Relaxed structures: amorphous Sn52In35Zr13 oxide

A learned potential made each cell by melting and quenching, and DFT then relaxed it at 0 K.

A cell of the glass, with its volume free (In12O64Sn18Zr5), relaxed in r2SCAN+rVV10:
99
Lattice="10.8172 0 0 0 10.8172 0 0 0 10.8172" pbc="T T T"
O 1.271 5.677 0.148
O 3.274 3.511 0.307
O 1.1 1.027 0.501
O 6.096 4.956 0.502
O 8.27 1.869 0.564
O 1.938 8.905 0.61
O 3.744 6.307 0.704
In 5.734 6.976 0.697
O 3.977 0.564 0.929
In 8.956 6.814 1.088
O 7.308 10.034 1.207
O 4.878 8.747 1.411
O 8.562 4.735 1.536
Sn 2.544 4.824 1.6
O 10.231 10.459 1.8
Sn 3.193 9.803 1.991
O 7.213 7.384 2.09
Zr 7.827 0.959 2.227
In 0.458 1.613 2.444
In 4.575 1.872 2.376
O 0.867 3.858 2.387
O 6.576 2.569 2.49
O 10.268 7.275 2.602
O 3.801 3.824 2.83
O 2.409 0.728 3.01
O 2.141 6.237 2.962
Zr 6.255 8.999 2.973
O 9.29 2.033 3.225
O 6.1 0.145 3.374
In 7.75 4.083 3.374
Sn 0.262 5.572 3.372
Sn 10.313 9.2 3.392
O 1.507 8.986 3.463
O 8.34 9.58 3.643
O 4.04 9.108 3.797
O 5.961 5.172 4.046
O 9.354 5.136 4.28
O 10.79 0.29 4.386
O 4.569 1.931 4.513
In 2.566 7.532 4.649
Sn 4.458 3.873 4.709
In 1.993 10.591 4.818
O 6.607 8.143 4.975
O 0.825 6.126 5.242
Sn 9.434 1.63 5.276
O 7.818 2.923 5.252
O 0.098 3.126 5.319
O 10.089 8.567 5.42
In 5.658 0.523 5.527
Sn 5.988 6.343 5.714
Sn 8.227 9.149 5.749
O 7.791 0.254 5.837
O 2.774 3.836 5.767
O 3.879 6.414 5.8
Sn 10.232 4.934 6.143
O 1.965 8.895 6.325
O 7.771 5.575 6.448
O 2.554 0.79 6.477
O 5.334 4.492 6.52
In 1.429 2.481 6.825
O 4.743 9.919 6.826
O 10.237 1.072 7.01
O 5.827 1.963 7.044
Zr 7.249 3.528 7.133
Sn 3.269 4.996 7.323
In 0.116 8.342 7.423
O 9.337 3.697 7.452
O 6.1 7.09 7.55
O 9.946 6.338 7.58
O 1.205 4.636 7.7
O 8.551 8.598 7.703
Sn 2.862 10.095 7.802
Zr 7.962 6.558 8.34
In 5.505 8.769 8.432
O 3.792 3.372 8.497
O 7.773 2.187 8.711
Sn 9.83 1.939 8.795
O 1.057 2.118 8.823
O 1.044 9.854 8.772
Sn 5.734 1.349 8.897
O 6.962 4.709 8.944
O 1.083 7.118 8.878
O 3.842 0.616 9.002
O 3.822 5.969 8.998
O 3.588 8.663 9.122
O 6.578 10.413 9.076
Sn 0.086 5.298 9.324
O 9.572 0.155 9.739
O 6.953 7.821 9.927
O 9.871 3.594 10.024
Sn 4.758 4.342 9.966
O 9.117 6.057 9.988
In 2.628 1.795 10.179
Sn 2.541 7.282 10.199
Zr 8.067 9.675 10.259
O 5.775 2.603 10.407
Sn 7.816 3.71 10.704
O 9.712 8.539 10.727
Sn 0.321 10.056 10.741

A cell of the glass, with its volume free (In12O62Sn18Zr4), relaxed in r2SCAN+rVV10:
96
Lattice="10.8083 0 0 0 10.8083 0 0 0 10.8083" pbc="T T T"
O 1.998 10.805 0.027
O 5.497 2.928 0.205
O 0.341 8.111 0.229
O 8.042 8.735 0.321
O 2.742 2.317 0.392
O 9.76 10.594 0.554
O 10.246 2.685 0.706
O 9.708 6.166 0.759
Sn 4.239 6.794 0.869
O 7.038 5.809 1.119
Sn 0.92 6.223 1.237
Sn 8.934 4.38 1.326
O 2.511 7.419 1.433
Zr 9.739 8.637 1.545
Sn 2.777 0.789 1.738
O 4.032 4.885 1.736
O 4.716 0.246 1.838
Sn 6.324 1.462 1.833
O 8.076 2.611 1.836
Zr 9.716 1.228 2.11
O 0.376 4.572 2.241
O 5.242 7.724 2.264
O 0.974 1.45 2.492
O 7.82 0.256 2.786
O 0.228 7.388 2.972
In 6.784 6.597 3.106
O 8.482 7.891 3.118
O 10.343 9.956 3.053
O 2.624 10.118 3.123
O 5.779 2.694 3.216
O 3.134 2.208 3.366
O 8.604 5.117 3.381
Sn 1.122 3.262 3.55
Sn 4.382 3.962 3.593
In 4.401 8.919 3.729
O 10.005 2.545 3.799
O 2.527 4.7 4.035
Sn 1.118 9.066 4.037
O 5.746 5.295 4.286
In 7.852 9.753 4.403
Zr 9.591 6.729 4.503
O 2.727 7.874 4.514
O 6.263 8.271 4.572
Sn 2.907 0.904 4.924
Sn 9.067 3.755 5.044
O 10.756 5.074 5.036
O 4.391 10.442 5.157
In 1.861 6.202 5.325
O 1.374 10.532 5.416
O 1.512 2.451 5.47
O 7.316 2.824 5.488
O 0.255 7.896 5.553
O 4.465 3.507 5.666
O 8.576 8.086 5.814
O 8.204 5.418 6.006
O 6.795 10.683 6
O 9.416 10.644 6.104
Sn 6.165 4.452 6.155
O 9.602 2.511 6.628
In 6.69 7.743 6.617
In 0.316 0.982 6.719
Sn 7.95 1.28 6.809
O 5.32 6.157 6.848
O 3.407 1.287 6.854
In 2.838 3.385 6.961
O 2.364 5.391 7.143
Sn 9.869 8.841 7.242
Sn 4.974 10.739 7.161
O 5.197 8.791 7.49
O 6.232 1.328 8.02
O 6.914 3.965 7.969
O 10.167 7.059 8.118
In 8.714 5.307 8.192
O 0.379 10.015 8.187
O 8.227 9.423 8.332
O 1.149 1.941 8.445
O 10.549 4.426 8.396
In 4.363 7.111 8.451
O 7.331 6.779 8.602
In 1.073 5.97 8.718
O 2.412 7.576 8.844
O 8.716 1.412 8.869
O 3.691 3.073 8.877
O 3.795 10.502 8.863
Sn 2.802 1.282 9.381
In 10.292 2.748 9.506
Zr 6.812 2.67 9.56
In 1.565 9.176 9.723
O 4.551 5.619 10.001
Sn 8.325 10.467 9.97
O 8.347 4.003 10.113
O 5.257 7.979 10.322
O 1.826 5.114 10.542
Sn 7.075 7.156 10.482
Sn 3.707 3.977 10.727
O 6.955 0.833 10.763

A cell of the glass, with its volume free (In12O64Sn18Zr5), relaxed in r2SCAN+rVV10:
99
Lattice="10.8506 0 0 0 10.8506 0 0 0 10.8506" pbc="T T T"
O 5.625 9.513 0.215
O 2.955 6.537 0.512
Sn 6.529 7.791 0.509
In 7.043 0.977 0.601
O 2.727 1.432 0.595
In 10.086 2.838 0.598
O 9.739 5.056 0.562
O 0.481 7.452 0.72
Sn 4.045 10.811 0.808
Sn 9.917 9.071 1.149
O 8.44 7.619 1.267
O 8.316 2.322 1.507
Zr 2.281 8.106 1.539
O 4.035 3.914 1.676
O 7.349 4.931 1.766
O 8.699 10.516 1.806
O 1.296 4.891 1.902
Zr 2.282 2.988 1.978
O 0.782 9.695 1.956
Sn 5.388 5.204 2.073
O 5.571 0.517 2.153
O 5.539 7.256 2.232
O 0.333 2.013 2.254
Sn 9.051 5.911 2.288
O 3.556 9.624 2.39
Sn 1.184 0.382 3.162
O 2.805 1.471 3.232
O 10.449 7.048 3.234
In 8.733 1.331 3.308
O 2.354 7.075 3.351
O 9.788 4.49 3.669
Sn 0.964 5.6 3.718
Sn 5.082 10.102 3.727
O 7.233 2.836 3.964
O 8.014 6.463 4.049
O 5.486 5.156 4.125
O 6.888 9.213 4.216
O 1.645 3.807 4.307
In 6.041 7.281 4.348
O 10.558 1.065 4.536
O 1.69 9.953 4.63
O 4.42 8.546 4.841
Zr 8.006 4.509 4.886
O 9.813 9.342 4.968
O 7.692 0.694 5.094
O 4.811 0.561 5.18
In 9.712 7.28 5.301
In 2.504 8.012 5.255
Sn 0.375 2.837 5.484
Sn 6.254 2.002 5.575
O 0.834 6.46 5.652
O 4.306 2.942 5.798
Sn 8.09 9.812 5.94
O 9.322 3.045 6.107
O 1.611 1.346 6.204
O 6.183 6.361 6.218
Sn 0.4 10.438 6.151
Sn 4.908 4.804 6.263
O 9.086 5.55 6.309
O 6.772 3.774 6.418
O 3.29 6.02 6.395
Sn 3.571 1.196 6.721
O 1.336 8.787 6.886
O 9.51 0.023 7.088
O 8.744 8.07 7.082
O 0.659 3.953 7.196
O 6.567 9.502 7.152
O 5.656 1.394 7.549
Sn 1.624 5.741 7.527
Sn 9.495 4.345 7.827
O 3.791 10.299 7.817
In 6.767 7.3 7.868
O 5.036 4.595 8.346
O 1.063 0.012 8.433
O 3.193 2.275 8.423
Sn 2.27 9.279 8.686
O 8.077 5.744 8.813
O 10.763 5.876 8.799
O 2.165 7.316 8.833
O 4.969 7.982 8.815
Zr 5.771 10.038 8.893
In 9.524 0.177 9.114
Sn 5.079 2.664 9.057
In 9.416 7.481 9.05
O 2.432 4.917 9.211
O 9.059 3.211 9.379
In 4.061 6.234 9.519
O 7.508 0.227 9.566
O 7.461 8.279 9.63
In 1.618 1.69 9.672
O 10.093 9.175 9.992
O 4.975 0.809 10.059
O 10.634 1.102 10.488
In 7.65 4.537 10.486
O 6.302 2.979 10.552
O 2.798 9.452 10.663
O 1.189 3.44 10.825
Zr 1.135 5.55 10.765
O 5.791 5.95 10.823

A cell of the glass, with its volume free (In12O62Sn18Zr4), relaxed in r2SCAN+rVV10:
96
Lattice="10.7349 0 0 0 10.7349 0 0 0 10.7349" pbc="T T T"
O 5.675 0.55 0.147
O 7.296 4.759 0.119
In 2.129 3.054 0.326
O 1.858 5.183 0.506
Zr 5.829 6.164 0.498
O 8.808 1.351 0.64
O 9.764 3.93 0.611
In 9.122 8.141 0.591
O 5.053 8.095 0.724
In 1.481 9.036 0.834
O 0.873 1.607 1.209
O 3.059 10.307 1.331
O 10.412 6.574 1.422
In 7.091 0.655 1.643
O 7.481 7.084 1.666
O 3.373 2.35 1.81
In 8.669 5.32 1.804
Zr 9.961 2.487 2.003
O 5.322 5.019 2.3
Sn 1.385 5.836 2.429
O 2.497 7.665 2.365
In 4.383 9.059 2.447
O 9.049 9.139 2.591
Sn 2.177 0.822 2.653
O 6.287 9.84 2.709
O 0.784 9.878 2.769
O 6.076 2.109 2.875
O 0.464 4.054 2.876
Sn 4.447 3.317 3.163
O 8.614 1.256 3.264
O 8.52 3.88 3.322
Sn 7.416 8.334 3.457
O 2.854 4.622 3.68
O 0.531 1.588 3.776
O 5.402 7.785 4.029
O 3.122 10.114 4.005
Zr 9.822 10.462 4.007
O 7.88 6.428 4.143
O 0.635 6.82 4.101
Sn 1.726 8.525 4.114
In 5.924 5.712 4.151
O 3.128 2.066 4.363
Sn 7.362 2.392 4.481
Sn 1.416 3.355 4.597
O 5.742 3.67 4.899
O 8.148 9.516 4.948
In 9.179 5.162 5.192
O 0.274 9.32 5.271
O 0.427 4.73 5.67
O 2.695 7.752 5.697
In 3.742 0.521 5.753
O 6.614 1.099 5.788
O 8.57 3.268 5.902
O 4.963 5.854 5.941
O 9.7 0.748 5.992
Sn 4.731 7.769 6.179
O 5.027 9.727 6.183
O 1.106 2.425 6.497
In 0.814 6.701 6.499
O 9.408 6.682 6.636
Sn 7.141 10.077 6.628
O 6.757 8.017 6.826
O 4.117 2.04 7.132
In 5.266 4.115 7.07
Sn 0.049 10.14 7.107
O 2.198 10.571 7.122
Sn 9.834 2.383 7.287
O 3.355 4.532 7.838
O 7.056 5.147 7.82
O 0.787 8.452 7.848
O 8.865 9.675 7.916
Sn 2.383 2.781 7.997
O 3.881 7.474 8.039
Sn 7.977 6.958 8.05
O 9.51 4.134 8.329
O 1.201 5.946 8.401
Sn 2.637 9.028 8.398
O 6.412 10.548 8.439
O 10.728 0.877 8.539
O 8.321 1.835 8.658
O 5.895 3.041 8.843
Zr 5.021 1.255 9.151
Sn 7.726 3.753 9.185
O 1.049 3.385 9.332
Sn 2.946 6.046 9.273
O 4.092 10.004 9.266
O 6.554 7.392 9.53
O 3.185 1.912 9.635
Sn 9.127 0.193 9.7
O 9.192 6.75 9.66
In 10.656 5.189 9.851
Sn 5.882 9.253 9.988
O 2.342 7.892 10.089
O 4.408 5.278 10.274
O 10.478 9.583 10.574
O 7.773 9.683 10.698

A cell of the glass, with its volume free (In12O64Sn18Zr5), relaxed in r2SCAN+rVV10:
99
Lattice="10.8884 0 0 0 10.8884 0 0 0 10.8884" pbc="T T T"
O 9.764 10.419 0.043
Zr 0.823 10.362 0.15
In 5.585 0.832 0.314
O 9.37 4.718 0.346
O 7.772 7.035 0.307
O 1.956 8.528 0.537
In 4.037 8.736 0.508
Sn 2.688 2.107 0.59
O 4.247 6.609 0.596
Sn 10.559 3.234 0.878
In 7.899 9.216 0.865
O 3.268 0.077 1.12
O 0.528 6.555 1.167
O 0.717 1.428 1.259
O 5.724 9.754 1.289
Sn 9.404 6.317 1.442
Sn 5.513 5.364 1.535
O 9.441 8.237 1.914
O 0.748 9.959 2.291
O 5.384 1.333 2.354
O 0.635 4.235 2.441
Sn 1.671 7.703 2.425
O 9.348 2.65 2.49
O 8.299 10.45 2.546
O 2.728 2.346 2.556
O 4.186 4.253 2.551
O 3.552 8.606 2.696
O 6.791 4.164 2.787
O 5.957 6.664 3.007
Sn 4.458 10.488 2.977
Sn 1.335 0.985 3.228
O 9.059 5.593 3.375
O 2.78 6.278 3.369
Zr 9.867 9.46 3.488
In 8.203 1.303 3.602
Sn 5.337 2.937 3.64
Zr 2.386 4.197 3.787
Sn 10.236 3.762 3.965
O 0.498 8.017 3.995
O 10.439 0.506 4.143
O 2.778 10.803 4.156
Sn 4.468 7.474 4.267
O 5.448 9.36 4.33
O 1.005 2.604 4.438
Sn 7.123 5.534 4.436
O 6.422 1.559 4.607
O 8.742 8.161 4.603
O 3.73 2.728 4.843
O 0.481 5.065 5.062
In 10.123 6.753 5.211
O 9.085 2.682 5.298
O 5.888 4.162 5.291
O 6.107 6.963 5.508
O 8.295 10.846 5.48
O 3.058 4.997 5.737
O 3.22 7.752 5.787
In 7.175 8.79 5.754
In 2.186 9.465 5.766
O 8.608 5.311 5.886
Sn 10.062 0.689 6.191
O 0.18 9.836 6.192
In 6.734 1.044 6.56
Sn 4.274 3.669 6.571
O 0.35 7.359 6.885
In 1.644 5.777 6.967
O 6.113 9.996 7.053
O 2.945 10.742 7.127
O 10.711 2.21 7.245
Zr 9.207 3.833 7.168
O 8.471 7.996 7.477
O 5.184 2.071 7.552
O 7.84 2.338 7.838
O 2.665 2.933 7.841
O 0.054 4.595 8.006
Sn 10.278 8.826 7.951
O 9.435 10.709 7.967
O 5.118 4.612 8.131
Zr 3.503 1.051 8.438
O 7.996 4.756 8.626
Sn 0.9 2.917 8.842
O 6.269 7.232 8.757
Sn 5.785 9.194 8.806
O 2.417 6.029 8.896
Sn 6.433 3.431 9.173
Sn 8.127 6.688 9.152
O 0.865 9.2 9.256
In 4.474 6.183 9.399
O 4.06 8.336 9.356
O 9.983 7.312 9.503
O 4.829 10.83 9.475
In 8.713 0.826 9.607
O 1.812 1.055 9.755
O 10.102 2.402 9.933
O 7.332 9.925 9.881
In 1.119 7.11 10.055
O 7.127 1.98 10.407
O 4.307 2.365 10.37
O 5.957 4.786 10.591
O 1.492 3.615 10.694

A cell of the glass, with its volume free (In12O62Sn18Zr4), relaxed in r2SCAN+rVV10:
96
Lattice="10.74 0 0 0 10.74 0 0 0 10.74" pbc="T T T"
O 9.791 4.098 0.149
O 7.09 5.615 0.072
O 4.305 6.262 0.24
O 2.325 3.568 0.277
In 2.405 10.041 0.502
O 1.331 6.196 0.59
O 3.176 1.16 0.834
O 7.774 2.792 0.843
O 9.449 7.054 0.944
O 0.357 9.395 0.974
O 10.662 1.7 1.064
O 5.686 0.313 1.319
O 6.395 7.871 1.255
O 8.463 9.798 1.509
In 5.858 2.31 1.603
Sn 1.876 2.32 1.911
Sn 9.417 3.135 2.031
In 7.691 6.258 1.957
O 2.858 8.82 2.136
In 4.51 6.972 2.223
In 1.012 7.577 2.198
Sn 6.557 9.632 2.215
In 10.152 10.648 2.549
O 1.466 0.518 2.78
O 0.529 3.535 2.829
O 5.816 5.376 2.845
O 2.814 6.078 2.856
O 8.504 4.586 3.153
O 8.954 1.529 3.294
O 3.089 3.12 3.427
O 5.254 8.548 3.473
O 6.063 2.602 3.681
O 0.347 6.215 3.651
O 10.607 8.934 3.684
Sn 2.707 10.016 3.814
O 4.188 0.48 3.947
Zr 1.846 4.844 3.921
O 7.672 6.957 4.004
O 7.255 10.075 4.104
Zr 6.578 4.783 4.583
O 2.337 8.239 4.641
Sn 7.459 1.246 4.704
In 9.464 5.831 4.787
Sn 4.275 2.212 4.896
Zr 6.448 8.239 5.111
O 1.403 10.588 5.382
O 7.802 3.087 5.522
O 5.388 6.333 5.563
Sn 0.479 8.677 5.578
O 2.652 5.23 5.718
O 10.648 4.229 5.829
O 5.78 1.13 5.935
O 5.171 3.812 5.923
In 3.438 7.242 6.135
O 7.891 5.481 6.168
O 9.85 7.316 6.23
O 8.857 0.886 6.309
O 2.717 2.275 6.25
O 4.899 8.805 6.349
O 7.773 8.793 6.587
Sn 9.393 2.911 6.692
O 1.538 7.527 6.941
Sn 1.721 0.768 7.163
In 1.713 4.11 7.187
O 0.032 9.815 7.402
Sn 5.124 5.168 7.475
O 0.37 2.294 7.589
Sn 8.337 6.95 7.591
In 6.267 2.071 7.723
O 2.814 9.928 7.731
Sn 8.652 10.176 7.824
Zr 4.963 10.011 8.005
O 6.409 6.628 8.104
O 3.759 6.438 8.193
O 6.872 0.188 8.274
O 4.434 1.248 8.429
O 6.453 3.951 8.383
Sn 1.408 8.616 8.532
O 8.718 2.65 8.637
O 3.471 3.944 8.573
O 9.025 5.476 8.794
O 1.13 5.198 8.891
O 8.1 8.465 9.128
O 1.769 1.136 9.293
O 10.529 7.778 9.341
O 5.08 9.084 9.615
O 9.553 10.692 9.578
In 10.487 1.843 9.73
Sn 3.519 2.296 9.87
Sn 7.829 4.053 9.912
Sn 2.796 5.442 10.05
In 5.899 7.26 10.004
O 2.501 8.403 10.083
Sn 10.447 5.903 10.204
O 5.183 3.069 10.627
Sn 9.38 8.91 10.684
